Relaxed surfaces of BaPtMg2 (Cmcm)

Miller indices refer to the conventional cell with roughly a = 4.5 Å, b = 11.3 Å, c = 8.2 Å. A slab's termination, or an adsorbate's site, needn't be the most stable one. Unless it was free, the lattice is the bulk crystal's, which may come from another functional.

A (010) slab with Ba2 beyond the crystal's formula (Ba6Mg8Pt4), relaxed in r2SCAN+rVV10:
18
Lattice="4.4163 0 0 0 8.1231 0 0 0 28.7202" pbc="T T F"
Ba 0 6.092 8.085
Ba 0 2.031 9.17
Mg 2.208 4.572 10.578
Mg 2.208 7.613 10.578
Pt 0 6.092 11.101
Pt 2.208 2.031 11.649
Mg 0 0.493 12.304
Mg 0 3.568 12.304
Ba 2.208 6.092 13.821
Ba 2.208 2.031 14.9
Mg 0 4.555 16.417
Mg 0 7.63 16.417
Pt 2.208 6.092 17.071
Pt 0 2.031 17.619
Mg 2.208 0.51 18.142
Mg 2.208 3.551 18.142
Ba 0 6.092 19.55
Ba 0 2.031 20.635

A (010) slab with Ba2Mg2 beyond the crystal's formula (Ba10Mg18Pt8), relaxed in r2SCAN+rVV10:
36
Lattice="8.1231 0 0 0 8.8326 0 0 0 28.7202" pbc="T T F"
Ba 6.092 0 8.032
Mg 6.092 4.416 8.709
Ba 2.031 4.416 9.051
Ba 2.031 0 9.166
Mg 4.598 2.242 10.568
Mg 7.586 2.242 10.568
Mg 4.598 6.591 10.568
Mg 7.586 6.591 10.568
Pt 6.092 0 11.028
Pt 6.092 4.416 11.295
Pt 2.031 2.216 11.548
Pt 2.031 6.617 11.548
Mg 0.492 0 12.244
Mg 3.57 0 12.244
Mg 0.521 4.416 12.298
Mg 3.541 4.416 12.298
Ba 6.092 2.176 13.839
Ba 6.092 6.657 13.839
Ba 2.031 2.176 14.881
Ba 2.031 6.657 14.881
Mg 4.582 4.416 16.422
Mg 7.603 4.416 16.422
Mg 4.553 0 16.476
Mg 7.631 0 16.476
Pt 6.092 2.216 17.172
Pt 6.092 6.617 17.172
Pt 2.031 4.416 17.425
Pt 2.031 0 17.692
Mg 0.537 2.242 18.152
Mg 3.525 2.242 18.152
Mg 0.537 6.591 18.152
Mg 3.525 6.591 18.152
Ba 6.092 0 19.554
Ba 6.092 4.416 19.67
Mg 2.031 4.416 20.011
Ba 2.031 0 20.688

A (010) slab with Ba2Mg2 beyond the crystal's formula (Ba10Mg18Pt8), relaxed in r2SCAN+rVV10:
36
Lattice="4.4163 0 0 0 16.2461 0 0 0 28.7202" pbc="T T F"
Ba 0 14.238 8.051
Mg 0 6.068 8.709
Ba 0 2.094 9.131
Ba 0 10.081 9.074
Mg 2.208 12.69 10.513
Mg 2.208 15.759 10.535
Mg 2.208 4.612 10.613
Mg 2.208 7.549 10.584
Pt 0 14.228 11.059
Pt 0 6.08 11.246
Pt 2.208 10.111 11.506
Pt 2.208 2.07 11.586
Mg 0 11.677 12.208
Mg 0 0.514 12.272
Mg 0 3.558 12.344
Mg 0 8.619 12.281
Ba 2.208 14.231 13.776
Ba 2.208 6.079 13.892
Ba 2.208 10.167 14.828
Ba 2.208 2.016 14.944
Mg 0 7.628 16.439
Mg 0 12.688 16.376
Mg 0 15.732 16.449
Mg 0 4.569 16.513
Pt 2.208 14.176 17.134
Pt 2.208 6.135 17.214
Pt 0 10.166 17.474
Pt 0 2.018 17.661
Mg 2.208 8.697 18.136
Mg 2.208 11.634 18.107
Mg 2.208 0.487 18.185
Mg 2.208 3.556 18.207
Ba 0 6.165 19.646
Ba 0 14.152 19.589
Mg 0 10.178 20.011
Ba 0 2.008 20.669

A (010) slab with Ba2 beyond the crystal's formula (Ba10Mg16Pt8), relaxed in r2SCAN+rVV10:
34
Lattice="4.4163 0 0 0 16.2461 0 0 0 28.7202" pbc="T T F"
Ba 0 14.252 8.031
Ba 0 10.063 9.086
Ba 0 2.146 9.184
Mg 2.208 12.689 10.484
Mg 2.208 15.765 10.522
Mg 2.208 7.501 10.611
Mg 2.208 4.641 10.681
Pt 0 14.228 11.039
Pt 0 6.068 11.328
Pt 2.208 10.094 11.469
Pt 2.208 2.078 11.59
Mg 0 11.674 12.181
Mg 0 0.513 12.266
Mg 0 8.61 12.271
Mg 0 3.558 12.392
Ba 2.208 14.232 13.752
Ba 2.208 6.083 13.908
Ba 2.208 10.163 14.812
Ba 2.208 2.014 14.968
Mg 0 12.688 16.329
Mg 0 7.636 16.449
Mg 0 4.572 16.539
Mg 0 15.733 16.454
Pt 2.208 14.168 17.131
Pt 2.208 6.153 17.251
Pt 0 10.178 17.392
Pt 0 2.018 17.681
Mg 2.208 11.605 18.04
Mg 2.208 8.745 18.11
Mg 2.208 0.481 18.199
Mg 2.208 3.557 18.236
Ba 0 14.1 19.536
Ba 0 6.183 19.634
Ba 0 1.994 20.689
